Relaxed structures from a DFT study of the I2 stacking fault on (0001) in a random wurtzite Al0.917Sc0.083N alloy

They can include metastable forms and reference structures, such as a clean host or a free molecule. Learned potentials proposed many of the starting structures, and made any amorphous part.

The alloy (Al66N72Sc6), relaxed in r2SCAN:
144
Lattice="9.437 -5.4484 0 0 10.8969 0 -1.5728 -0.9081 15.0759" pbc="T T T"
Al 3.107 0.004 0.234
Al 4.733 -2.736 0.265
Al 7.888 -2.731 0.291
Al -0.005 -0.005 0.269
Al 6.314 -0.036 0.302
Al 1.54 2.728 0.269
Sc 4.708 2.73 0.262
Al 7.891 2.707 0.27
Al 0.006 5.446 0.277
Al 3.136 5.494 0.273
Al 6.309 5.473 0.293
Al 1.537 8.161 0.253
N 3.13 0.146 2.121
N 1.45 8.106 2.149
N 4.819 -2.808 2.155
N 7.91 -2.744 2.195
N 0.007 0.001 2.183
N 7.842 2.727 2.189
N 1.573 2.759 2.191
N -0.004 5.435 2.196
N 6.314 5.429 2.21
N 3.146 5.461 2.194
N 6.286 -0.009 2.278
N 4.714 2.775 2.327
Al 7.878 -4.552 2.807
Al 6.331 -1.892 2.785
Sc 3.143 -1.807 2.789
Al 7.899 0.93 2.808
Al 1.557 0.954 2.789
Al 4.676 0.96 2.809
Al 0.003 3.632 2.8
Al 6.303 3.643 2.836
Al 3.124 3.667 2.844
Al 1.562 6.341 2.802
Al 4.743 6.319 2.813
Al -0.027 9.083 2.789
N 7.878 -4.573 4.71
N 6.293 -2.009 4.661
N 1.546 0.919 4.694
N 4.557 0.983 4.677
N 8.008 0.993 4.712
N -0.005 3.622 4.694
N 6.298 3.639 4.726
N 4.711 6.318 4.728
N 1.621 6.371 4.711
N 0.033 9.112 4.687
N 3.158 -1.808 4.848
N 3.11 3.67 4.751
Sc 6.262 -0.026 5.193
Al 4.719 -2.781 5.343
Al 7.884 -2.771 5.302
Al 0.008 0.005 5.304
Al 3.091 0.029 5.349
Al 1.559 2.721 5.308
Al 4.694 2.756 5.29
Al 7.902 2.794 5.292
Al 0.072 5.434 5.275
Al 6.301 5.447 5.317
Al 1.563 8.178 5.326
Al 3.153 5.456 5.36
N 0.135 5.357 7.144
N 4.714 -2.745 7.238
N 7.874 -2.721 7.208
N 6.166 -0.074 7.24
N 0.013 0.026 7.206
N 3.112 0.009 7.241
N 1.578 2.69 7.202
N 4.735 2.712 7.196
N 7.873 2.886 7.168
N 6.3 5.474 7.219
N 1.55 8.182 7.216
N 3.178 5.447 7.313
Al 7.882 -4.531 7.805
Al 3.136 -1.815 7.794
Al 6.284 -1.849 7.825
Al 1.563 0.905 7.831
Al 4.677 0.899 7.831
Sc 7.882 0.917 7.769
Al 0.032 3.602 7.806
Al 3.15 3.57 7.786
Al 6.282 3.664 7.798
Al 1.564 6.374 7.791
Al 4.769 6.375 7.844
Al 0.004 9.132 7.818
N 7.905 -4.525 9.7
N 3.132 -1.817 9.704
N 6.327 -1.801 9.716
N 1.557 0.877 9.727
N 4.717 0.875 9.735
N 3.143 3.441 9.662
N 0.01 3.635 9.719
N 6.282 3.621 9.704
N 1.403 6.447 9.661
N 4.866 6.438 9.749
N -0.029 9.105 9.718
N 7.836 0.917 9.827
Sc 3.108 5.429 10.177
Al 7.873 -2.724 10.318
Al 4.744 -2.65 10.301
Al -0.004 -0.003 10.315
Al 3.136 -0.005 10.318
Al 6.284 -0.009 10.33
Al 1.557 2.676 10.316
Al 4.729 2.677 10.318
Al 7.857 2.735 10.34
Al 6.374 5.435 10.295
Al -0.04 5.45 10.345
Al 1.537 8.208 10.309
N 7.863 -2.732 12.23
N 4.719 -2.55 12.183
N 0.007 -0.019 12.203
N 3.132 0.029 12.227
N 6.301 0.006 12.223
N 1.554 2.706 12.22
N 4.716 2.72 12.233
N 7.876 2.707 12.237
N -0.019 5.435 12.24
N 3.007 5.399 12.216
N 6.438 5.36 12.174
N 1.571 8.184 12.221
Sc 4.736 6.367 12.745
Al 7.906 -4.556 12.82
Al 3.131 -1.772 12.823
Al 6.309 -1.781 12.834
Al 1.542 0.898 12.786
Al 4.737 0.887 12.808
Al 7.858 0.899 12.808
Al 0 3.628 12.827
Al 3.117 3.628 12.803
Al 6.315 3.598 12.827
Al 1.525 6.366 12.829
Al -0.008 9.078 12.818
N 7.854 -4.55 14.736
N 4.827 0.824 14.715
N 1.443 0.86 14.67
N 7.865 0.889 14.722
N 0.006 3.638 14.745
N 6.287 3.62 14.746
N 3.147 3.773 14.704
N 1.556 6.392 14.746
N -0.022 9.061 14.734
N 4.749 -4.525 14.819
N 3.142 -1.811 14.756
N 6.308 -1.836 14.76

The alloy (Al66N72Sc6), relaxed in r2SCAN:
144
Lattice="9.437 -5.4484 0 0 10.8969 0 0 1.8161 15.0728" pbc="T T T"
Al 6.315 -0.021 0.239
Al 4.682 2.718 0.241
Al 4.695 -2.673 0.296
Al 7.898 -2.681 0.296
Al 3.114 -0.015 0.253
Al 1.574 2.721 0.275
Al 7.884 2.689 0.308
Al 0.016 5.439 0.268
Al 3.108 5.449 0.265
Sc 6.274 5.451 0.272
Al 1.566 8.172 0.284
Al 0.027 10.885 0.269
N 3.026 -0.067 2.15
N 6.406 -0.095 2.129
N 4.706 2.862 2.129
N 7.9 -2.731 2.212
N 1.585 2.726 2.187
N 0.041 5.425 2.176
N 3.145 5.482 2.189
N 9.415 5.455 2.189
N 1.562 8.161 2.202
N 4.708 8.191 2.212
N 7.857 2.715 2.283
N 6.286 5.499 2.335
Al 6.318 -1.855 2.81
Al 7.905 0.829 2.779
Al 1.548 0.911 2.79
Sc 4.728 0.907 2.782
Al 0.021 3.624 2.811
Al 3.134 3.676 2.791
Al 6.248 3.684 2.815
Al 1.571 6.354 2.794
Al 4.694 6.393 2.848
Al 7.877 6.374 2.834
Al 0.031 9.106 2.811
Al 3.127 9.067 2.811
N 6.285 -1.853 4.727
N 7.864 0.712 4.655
N 1.607 0.94 4.687
N 0.016 3.602 4.712
N 3.12 3.645 4.695
N 6.131 3.709 4.681
N 1.564 6.345 4.69
N 7.871 6.367 4.726
N 3.191 9.097 4.717
N 0.141 9.168 4.714
N 4.733 0.913 4.844
N 4.681 6.395 4.754
Sc 7.834 2.696 5.189
Al 7.875 -2.722 5.319
Al 6.293 -0.059 5.346
Al 3.136 0.006 5.328
Al 1.582 2.73 5.304
Al 4.664 2.751 5.346
Al 0.018 5.401 5.304
Al 3.131 5.445 5.307
Al 6.267 5.482 5.29
Al 1.642 8.158 5.274
Al 0.038 10.969 5.294
Al 4.725 8.182 5.359
N 1.707 8.082 7.143
N 7.872 -2.697 7.222
N 3.123 0.008 7.218
N 6.287 -0.021 7.243
N 7.737 2.65 7.235
N 4.685 2.733 7.236
N 1.585 2.75 7.204
N 3.149 5.415 7.201
N 6.309 5.438 7.197
N 0.008 5.451 7.21
N 0.009 11.059 7.171
N 4.751 8.171 7.313
Al 6.34 -1.799 7.849
Al 4.708 0.911 7.792
Al 7.857 0.879 7.825
Al 1.578 0.961 7.82
Al 0.019 3.639 7.808
Al 3.135 3.627 7.826
Al 6.25 3.624 7.827
Al 1.603 6.327 7.804
Al 4.722 6.296 7.786
Al 7.855 6.389 7.799
Sc 0.016 9.088 7.765
Al 3.138 9.096 7.793
N 1.549 0.935 9.721
N 4.702 0.911 9.699
N 7.901 0.932 9.717
N 0.043 3.643 9.705
N 3.13 3.596 9.717
N 6.289 3.603 9.731
N 4.712 6.165 9.663
N 7.859 6.346 9.706
N 1.579 6.361 9.713
N 2.979 9.165 9.664
N 6.436 -1.736 9.76
N 9.408 3.638 9.823
Sc 4.679 8.145 10.195
Al 7.948 -2.739 10.303
Al 3.113 0.031 10.307
Al 6.315 0.083 10.288
Al 1.576 2.723 10.328
Al 4.708 2.723 10.316
Al 7.853 2.725 10.341
Al 0.008 5.447 10.311
Al 3.12 5.39 10.303
Al 6.303 5.403 10.315
Al 1.53 8.173 10.348
Al 0.001 10.902 10.332
N 8.011 -2.814 12.187
N 3.153 -0.001 12.217
N 9.43 -0.012 12.217
N 6.291 0.197 12.161
N 1.596 2.708 12.227
N 4.706 2.761 12.223
N 7.864 2.756 12.244
N 3.101 5.408 12.195
N 6.292 5.454 12.227
N 4.589 8.099 12.246
N 1.551 8.154 12.247
N 0.034 10.871 12.22
Sc 6.307 -1.772 12.726
Al 1.577 0.898 12.816
Al 4.701 0.96 12.811
Al 7.886 0.954 12.81
Al 0.045 3.619 12.826
Al 3.135 3.624 12.82
Al 6.288 3.64 12.83
Al 1.564 6.34 12.818
Al 4.658 6.305 12.788
Al 7.915 6.305 12.808
Al 0 9.079 12.828
Al 3.102 9.079 12.839
N 1.574 0.89 14.722
N 4.704 0.941 14.732
N 7.897 0.923 14.715
N 0.004 3.627 14.744
N 3.124 3.608 14.737
N 1.558 6.343 14.732
N 4.583 6.293 14.672
N 7.973 6.273 14.716
N 6.296 -1.659 14.795
N 6.289 3.633 14.758
N 0.009 9.063 14.759
N 3.138 9.094 14.756

The alloy (Al66N72Sc6), relaxed in r2SCAN:
144
Lattice="9.437 -5.4484 0 0 10.8969 0 1.5728 -0.9081 15.0774" pbc="T T T"
Al 6.254 -0.001 0.226
Sc 7.847 2.738 0.247
Al 9.452 -5.411 0.266
Al 7.903 -2.733 0.272
Al 3.139 -0.006 0.272
Al 9.464 -0.028 0.306
Al 1.588 2.713 0.269
Al 4.681 2.717 0.273
Al 3.147 5.444 0.277
Al 6.275 5.486 0.301
Al 1.593 8.165 0.277
Al 4.676 8.166 0.276
N 6.276 0.138 2.117
N 9.458 -5.461 2.189
N 7.994 -2.811 2.155
N 3.151 0 2.184
N 1.613 2.701 2.175
N 4.716 2.751 2.193
N 3.139 5.434 2.196
N 6.289 5.452 2.214
N 4.585 8.11 2.17
N 1.547 8.18 2.194
N 9.435 -0.006 2.28
N 7.857 2.775 2.315
Al 9.487 -1.886 2.789
Sc 6.299 -1.818 2.778
Al 1.585 0.897 2.8
Al 4.703 0.946 2.789
Al 7.822 0.96 2.804
Al 3.146 3.628 2.793
Al 9.444 3.648 2.828
Al 6.268 3.659 2.849
Al 4.703 6.339 2.809
Al 7.891 6.318 2.812
Al 1.608 6.382 2.809
Al 3.113 9.086 2.799
N 9.443 -2.004 4.662
N 3.175 -1.784 4.693
N 1.585 0.877 4.705
N 4.692 0.916 4.693
N 7.703 0.985 4.673
N 3.138 3.62 4.689
N 9.441 3.642 4.721
N 7.86 6.32 4.726
N 1.717 6.443 4.713
N 4.765 6.369 4.715
N 6.305 -1.81 4.839
N 6.256 3.666 4.752
Sc 9.408 -0.023 5.194
Al 9.447 -5.448 5.318
Al 7.868 -2.78 5.34
Al 4.708 -2.719 5.324
Al 3.152 0.006 5.303
Al 6.237 0.026 5.345
Al 1.593 2.677 5.304
Al 4.704 2.719 5.304
Al 7.839 2.756 5.291
Al 3.216 5.433 5.276
Al 1.608 8.243 5.294
Al 6.299 5.455 5.354
N 3.278 5.357 7.147
N 9.447 -5.421 7.22
N 7.861 -2.743 7.235
N 9.313 -0.072 7.241
N 3.157 0.026 7.203
N 6.258 0.008 7.238
N 1.582 2.727 7.209
N 4.723 2.69 7.197
N 7.882 2.713 7.197
N 4.695 8.18 7.216
N 1.58 8.333 7.17
N 6.324 5.445 7.303
Al 7.909 -4.522 7.838
Al 3.149 -1.764 7.819
Al 6.282 -1.818 7.79
Al 9.429 -1.847 7.826
Al 1.594 0.918 7.806
Al 4.707 0.907 7.825
Al 7.823 0.9 7.831
Al 3.179 3.6 7.805
Al 6.294 3.573 7.784
Al 9.428 3.665 7.799
Sc 1.59 6.366 7.774
Al 4.715 6.37 7.79
N 8.004 -4.458 9.74
N 3.117 -1.79 9.723
N 6.276 -1.824 9.698
N 9.471 -1.796 9.721
N 1.622 0.927 9.7
N 4.701 0.879 9.717
N 7.86 0.877 9.735
N 6.286 3.444 9.66
N 3.159 3.631 9.716
N 9.432 3.626 9.706
N 4.558 6.438 9.661
N 1.545 6.366 9.837
Sc 6.259 5.422 10.203
Al 9.519 -5.448 10.282
Al 4.681 -2.697 10.306
Al 7.889 -2.652 10.299
Al 3.15 0 10.326
Al 6.272 -0.011 10.3
Al 9.426 -0.003 10.343
Al 1.584 2.729 10.316
Al 4.705 2.671 10.323
Al 7.875 2.683 10.311
Al 3.111 5.443 10.337
Al 1.567 8.185 10.347
N 9.588 -5.501 12.15
N 7.866 -2.554 12.182
N 3.172 -0.013 12.225
N 6.258 0.009 12.193
N 9.432 0.025 12.248
N 1.573 2.729 12.226
N 4.702 2.694 12.231
N 7.869 2.732 12.22
N 3.137 5.419 12.225
N 4.711 8.162 12.217
N 6.17 5.37 12.254
N 1.585 8.16 12.251
Sc 7.884 -4.526 12.774
Al 6.264 -1.784 12.807
Al 9.455 -1.773 12.833
Al 1.626 0.907 12.808
Al 4.715 0.895 12.825
Al 7.826 0.9 12.779
Al 3.148 3.621 12.834
Al 6.269 3.591 12.839
Al 9.462 3.643 12.795
Al 1.591 6.337 12.802
Al 4.673 6.344 12.831
Al 3.147 9.077 12.83
N 6.264 -1.837 14.729
N 1.602 0.925 14.716
N 4.703 0.893 14.739
N 7.73 0.857 14.664
N 9.429 3.79 14.694
N 1.681 6.279 14.717
N 4.711 6.344 14.737
N 3.141 9.074 14.746
N 9.444 -1.811 14.761
N 3.159 3.612 14.758
N 6.293 3.626 14.758
N 7.857 -4.499 14.86

The alloy (Al66N72Sc6), relaxed in r2SCAN:
144
Lattice="9.437 -5.4484 0 0 10.8969 0 0 -1.8161 15.077" pbc="T T T"
Al 3.122 -1.796 0.232
Al 6.321 -1.788 0.249
Al 4.693 0.875 0.245
Sc 6.287 3.624 0.198
Al 4.68 6.349 0.241
Al 0.036 9.092 0.249
Al 7.897 -4.521 0.271
Al 1.566 0.912 0.251
Al 7.888 0.876 0.252
Al 0.004 3.639 0.26
Al 3.095 3.627 0.262
Al 1.571 6.362 0.25
N 3.038 -1.74 2.127
N 6.423 -1.725 2.148
N 4.724 6.211 2.142
N 7.864 -4.57 2.175
N 1.541 0.919 2.166
N 4.689 0.922 2.154
N 7.892 0.92 2.181
N 0.018 3.644 2.185
N 3.126 3.606 2.181
N 9.421 3.628 2.168
N 1.599 6.364 2.165
N 6.291 3.593 2.287
Al 6.281 0.062 2.749
Al 9.433 -5.464 2.786
Al 7.9 -2.754 2.755
Sc 4.73 -2.72 2.775
Al 3.108 0.033 2.773
Al 1.562 2.713 2.782
Al 4.696 2.721 2.817
Al 7.875 2.717 2.808
Al 3.149 5.412 2.785
Al 6.3 5.405 2.816
Al 0.039 5.468 2.777
Al 1.554 8.185 2.769
N 7.861 -2.89 4.65
N 6.143 0.092 4.641
N 0.006 -0.034 4.702
N 3.117 0.012 4.688
N 1.563 2.708 4.689
N 4.685 2.748 4.741
N 7.869 2.721 4.716
N 6.286 5.422 4.739
N 0.131 5.522 4.703
N 3.19 5.458 4.706
N 1.606 8.197 4.679
N 4.733 -2.712 4.85
Sc 7.825 -0.923 5.241
Al 1.578 -0.906 5.305
Al 4.671 -0.87 5.338
Al 0.009 1.772 5.303
Al 3.129 1.811 5.314
Al 6.267 1.848 5.308
Al 1.64 4.522 5.279
Al 7.871 4.532 5.323
Al 0.038 7.327 5.296
Al 3.14 7.268 5.332
Al 6.295 -3.68 5.352
Al 4.726 4.541 5.358
N 1.707 4.449 7.147
N 6.29 -3.649 7.247
N 1.585 -0.882 7.204
N 4.692 -0.893 7.238
N 0.005 1.82 7.211
N 3.151 1.784 7.209
N 6.308 1.804 7.21
N 7.873 4.562 7.227
N 3.123 7.272 7.223
N 0.009 7.425 7.176
N 7.738 -0.976 7.274
N 4.75 4.533 7.314
Al 7.856 -2.758 7.84
Al 4.711 -2.72 7.792
Al 0.02 0.008 7.806
Al 3.136 -0.004 7.827
Al 1.602 2.694 7.807
Al 4.722 2.663 7.8
Al 7.855 2.755 7.811
Sc 0.025 5.459 7.784
Al 3.14 5.463 7.795
Al 6.338 5.466 7.842
Al 1.579 8.226 7.822
Al 6.246 -0.003 7.854
N 4.705 -2.725 9.703
N 7.899 -2.707 9.728
N 0.046 0.016 9.702
N 3.13 -0.032 9.72
N 4.718 2.534 9.681
N 1.582 2.73 9.718
N 7.855 2.715 9.722
N 2.978 5.535 9.666
N 6.434 5.53 9.746
N 1.548 8.204 9.725
N 6.286 -0.026 9.757
N 9.412 0.011 9.836
Sc 4.682 4.521 10.198
Al 6.315 -3.561 10.303
Al 1.575 -0.904 10.33
Al 4.701 -0.916 10.32
Al 7.858 -0.912 10.34
Al 0.011 1.817 10.318
Al 3.122 1.761 10.315
Al 6.303 1.773 10.348
Al 7.946 4.539 10.295
Al 0.002 7.277 10.342
Al 3.112 7.298 10.31
Al 1.534 4.541 10.354
N 6.293 -3.464 12.185
N 1.597 -0.911 12.23
N 4.694 -0.891 12.22
N 7.874 -0.89 12.234
N 0 1.813 12.222
N 3.105 1.784 12.211
N 4.584 4.478 12.244
N 8.016 4.477 12.168
N 0.032 7.252 12.231
N 3.146 7.266 12.221
N 6.294 1.817 12.285
N 1.551 4.527 12.251
Al 4.702 -2.691 12.822
Al 7.887 -2.686 12.819
Al 0.048 0 12.828
Al 3.139 -0.003 12.829
Al 6.287 -0.044 12.812
Al 9.434 0.004 12.822
Al 1.563 2.718 12.833
Al 4.648 2.695 12.808
Al 7.929 2.719 12.808
Al 3.096 5.453 12.84
Sc 6.307 5.458 12.768
Al 1.579 8.181 12.82
N 4.711 -2.749 14.732
N 7.894 -2.736 14.715
N 6.29 -0.165 14.694
N 0.014 0.026 14.735
N 3.138 -0.001 14.733
N 9.436 0.009 14.735
N 1.548 2.731 14.737
N 4.571 2.766 14.68
N 7.993 2.8 14.687
N 3.123 5.476 14.744
N 1.583 8.192 14.713
N 6.289 5.451 14.841

The alloy (Al66N72Sc6), relaxed in r2SCAN:
144
Lattice="9.437 -5.4484 0 0 10.8969 0 1.5728 0.9081 15.0751" pbc="T T T"
Al 4.677 0.888 0.225
Al 7.906 0.888 0.222
Sc 6.283 3.637 0.166
Al 7.903 -4.528 0.282
Al 6.295 -1.843 0.255
Al 9.428 -1.828 0.251
Al 1.573 0.911 0.254
Al 3.08 3.639 0.258
Al 1.565 6.366 0.255
Al 4.675 6.373 0.269
Al 0.059 9.09 0.254
Al 3.159 9.086 0.26
N 4.599 0.988 2.12
N 7.997 0.985 2.128
N 6.304 -1.936 2.153
N 9.426 -1.846 2.16
N 1.549 0.906 2.17
N 3.102 3.646 2.172
N 9.469 3.643 2.183
N 6.263 3.651 2.246
N 4.698 6.34 2.191
N 7.872 6.325 2.196
N 1.59 6.369 2.181
N 3.176 9.094 2.173
Al 9.474 -0.035 2.748
Al 7.873 -2.769 2.798
Al 3.12 0.017 2.771
Sc 6.296 0.021 2.78
Al 1.557 2.71 2.785
Al 4.67 2.759 2.788
Al 7.865 2.774 2.763
Al 3.135 5.442 2.783
Al 9.439 5.444 2.791
Al 6.278 5.462 2.815
Al 4.727 8.146 2.79
Al 1.615 8.191 2.778
N 9.434 -0.171 4.643
N 7.858 -2.758 4.724
N 3.175 0.026 4.68
N 1.575 2.689 4.701
N 4.686 2.732 4.702
N 7.73 2.802 4.657
N 3.138 5.433 4.69
N 9.432 5.447 4.701
N 6.269 5.482 4.74
N 1.706 8.246 4.703
N 4.765 8.185 4.711
N 6.305 0.013 4.854
Sc 9.408 1.792 5.25
Al 9.441 -3.642 5.32
Al 7.867 -0.96 5.344
Al 4.711 -0.902 5.332
Al 3.147 1.818 5.31
Al 6.246 1.853 5.346
Al 1.583 4.494 5.301
Al 4.708 4.537 5.311
Al 7.841 4.566 5.308
Al 3.215 7.248 5.28
Al 1.605 10.052 5.29
Al 6.301 7.268 5.361
N 3.279 7.175 7.148
N 9.445 -3.612 7.224
N 4.695 -0.898 7.222
N 7.864 -0.927 7.242
N 3.156 1.843 7.208
N 6.266 1.832 7.244
N 1.578 4.544 7.21
N 4.726 4.51 7.207
N 7.882 4.527 7.211
N 1.578 10.151 7.17
N 9.314 1.747 7.283
N 6.324 7.26 7.316
Al 7.912 -2.706 7.844
Al 6.284 0.003 7.791
Al 9.429 -0.036 7.841
Al 3.15 0.054 7.82
Al 1.591 2.732 7.807
Al 4.709 2.722 7.828
Al 3.175 5.419 7.805
Al 6.297 5.387 7.8
Al 9.427 5.478 7.812
Sc 1.599 8.187 7.788
Al 4.712 8.189 7.793
Al 7.821 2.722 7.858
N 8.008 -2.644 9.747
N 3.121 0.03 9.721
N 6.279 -0.002 9.702
N 9.471 0.016 9.73
N 1.619 2.74 9.702
N 4.702 2.693 9.722
N 6.291 5.257 9.681
N 9.427 5.437 9.723
N 3.153 5.453 9.717
N 4.549 8.26 9.662
N 7.86 2.7 9.764
N 1.547 8.184 9.841
Sc 6.252 7.245 10.192
Al 9.521 -3.636 10.294
Al 4.684 -0.875 10.309
Al 7.887 -0.837 10.304
Al 3.147 1.818 10.329
Al 6.273 1.808 10.32
Al 9.431 1.81 10.344
Al 1.583 4.541 10.321
Al 4.694 4.487 10.315
Al 1.577 10.003 10.344
Al 7.875 4.5 10.355
Al 3.108 7.265 10.352
N 9.593 -3.701 12.164
N 4.722 -0.908 12.219
N 7.864 -0.743 12.184
N 3.17 1.808 12.229
N 6.265 1.833 12.219
N 9.448 1.83 12.24
N 1.567 4.535 12.227
N 4.675 4.514 12.211
N 6.151 7.204 12.234
N 3.126 7.25 12.245
N 1.613 9.981 12.232
N 7.866 4.546 12.3
Sc 7.88 -2.725 12.753
Al 3.164 0.005 12.833
Al 6.277 0.033 12.821
Al 9.451 0.032 12.829
Al 1.621 2.718 12.826
Al 4.708 2.725 12.82
Al 7.859 2.679 12.81
Al 3.129 5.445 12.832
Al 6.212 5.431 12.816
Al 9.512 5.444 12.814
Al 1.577 8.179 12.81
Al 4.669 8.177 12.841
N 3.187 0.012 14.736
N 6.292 -0.023 14.73
N 9.441 -0.025 14.735
N 7.862 2.561 14.692
N 1.589 2.736 14.729
N 4.7 2.738 14.716
N 3.102 5.46 14.736
N 6.129 5.513 14.695
N 9.587 5.519 14.695
N 1.586 8.19 14.713
N 4.693 8.199 14.744
N 7.867 8.137 14.816

The alloy (Al66N72Sc6), relaxed in r2SCAN:
144
Lattice="9.437 -5.4484 0 0 10.8969 0 -1.5728 0.9081 15.0767" pbc="T T T"
Al 1.555 0.927 0.225
Al 4.732 0.887 0.225
Sc 6.303 3.632 0.2
Al 3.152 9.05 0.238
Al 7.895 -4.512 0.278
Al 6.285 -1.821 0.267
Al 7.882 0.88 0.25
Al -0.017 3.634 0.254
Al 3.087 3.637 0.25
Al 1.558 6.349 0.255
Al 4.674 6.365 0.269
Al 0.057 9.091 0.251
N 1.458 0.985 2.12
N 4.84 0.986 2.129
N 3.163 8.943 2.137
N 6.283 -1.831 2.171
N 7.886 0.923 2.18
N -0.036 3.647 2.169
N 3.11 3.643 2.158
N 1.559 6.334 2.175
N 4.709 6.319 2.191
N 7.848 6.355 2.19
N 0.037 9.09 2.169
N 6.317 3.64 2.299
Al 7.853 -2.73 2.789
Al -0.02 0.014 2.774
Sc 3.148 0.005 2.778
Al 6.327 -0.024 2.751
Al 7.917 2.742 2.803
Al 1.529 2.755 2.774
Al 4.694 2.773 2.769
Al -0.006 5.442 2.78
Al 3.128 5.447 2.796
Al 6.288 5.457 2.815
Al 1.587 8.137 2.783
Al 4.731 8.124 2.793
N 6.289 -0.158 4.648
N 7.868 -2.751 4.704
N 0.032 0.026 4.683
N 1.541 2.734 4.689
N 4.555 2.806 4.658
N 8.01 2.797 4.726
N -0.004 5.435 4.687
N 3.12 5.474 4.724
N 6.283 5.461 4.721
N 4.716 8.142 4.721
N 1.624 8.182 4.704
N 3.156 0.009 4.852
Sc 6.253 1.809 5.24
Al 6.297 -3.632 5.328
Al 4.722 -0.957 5.343
Al 7.876 -0.946 5.302
Al 0.002 1.822 5.307
Al 3.09 1.848 5.347
Al 1.562 4.535 5.307
Al 4.691 4.569 5.309
Al 7.897 4.609 5.295
Al 0.077 7.246 5.286
Al 1.565 9.991 5.334
Al 3.158 7.265 5.352
N 6.3 -3.606 7.229
N 4.716 -0.926 7.24
N 7.871 -0.902 7.21
N 0.011 1.844 7.206
N 3.115 1.83 7.245
N 1.581 4.508 7.204
N 4.735 4.528 7.21
N 7.871 4.706 7.174
N 0.14 7.172 7.153
N 1.549 9.996 7.224
N 6.164 1.75 7.273
N 3.18 7.257 7.309
Al 4.765 -2.705 7.843
Al 7.884 -2.713 7.808
Al 3.137 0.002 7.792
Al 6.282 -0.033 7.835
Al 0.005 0.056 7.823
Al 1.562 2.722 7.83
Sc 7.891 2.738 7.776
Al 0.033 5.417 7.808
Al 3.15 5.388 7.799
Al 6.281 5.481 7.811
Al 1.571 8.186 7.796
Al 4.672 2.722 7.855
N 7.912 -2.708 9.704
N 4.861 -2.643 9.745
N -0.024 0.031 9.726
N 3.133 -0.002 9.703
N 6.324 0.017 9.723
N 1.556 2.694 9.724
N 3.144 5.257 9.679
N 6.283 5.438 9.721
N 0.01 5.452 9.719
N 1.407 8.258 9.666
N 4.714 2.7 9.759
N 7.839 2.737 9.831
Sc 3.11 7.243 10.196
Al 6.373 -3.635 10.292
Al 1.54 -0.876 10.311
Al 7.872 -0.905 10.317
Al 4.742 -0.837 10.303
Al 0.003 1.819 10.334
Al 3.128 1.807 10.319
Al 6.288 1.81 10.337
Al 1.551 4.486 10.32
Al 4.731 4.501 10.348
Al 7.868 4.553 10.344
Al -0.04 7.265 10.349
N 6.442 -3.699 12.162
N 7.855 -0.909 12.22
N 4.717 -0.743 12.184
N 0.026 1.81 12.237
N 3.123 1.833 12.218
N 6.305 1.829 12.23
N 1.534 4.51 12.219
N 7.903 4.528 12.237
N -0.026 7.247 12.243
N 3.011 7.198 12.237
N 1.576 9.985 12.221
N 4.724 4.549 12.286
Sc 4.733 -2.721 12.764
Al 7.906 -2.723 12.816
Al 0.017 0.003 12.832
Al 3.129 0.033 12.821
Al 6.303 0.036 12.828
Al 1.572 2.721 12.831
Al 4.721 2.687 12.796
Al 7.862 2.725 12.821
Al -0.017 5.441 12.828
Al 3.078 5.425 12.82
Al 6.363 5.446 12.813
Al 1.52 8.165 12.832
N 7.865 -2.695 14.712
N 0.042 0.011 14.737
N 3.136 -0.022 14.731
N 6.288 -0.019 14.735
N 4.735 2.578 14.666
N 1.578 2.723 14.738
N 7.862 2.731 14.735
N -0.042 5.449 14.729
N 3.005 5.501 14.702
N 6.439 5.529 14.696
N 1.541 8.171 14.726
N 4.71 8.157 14.832
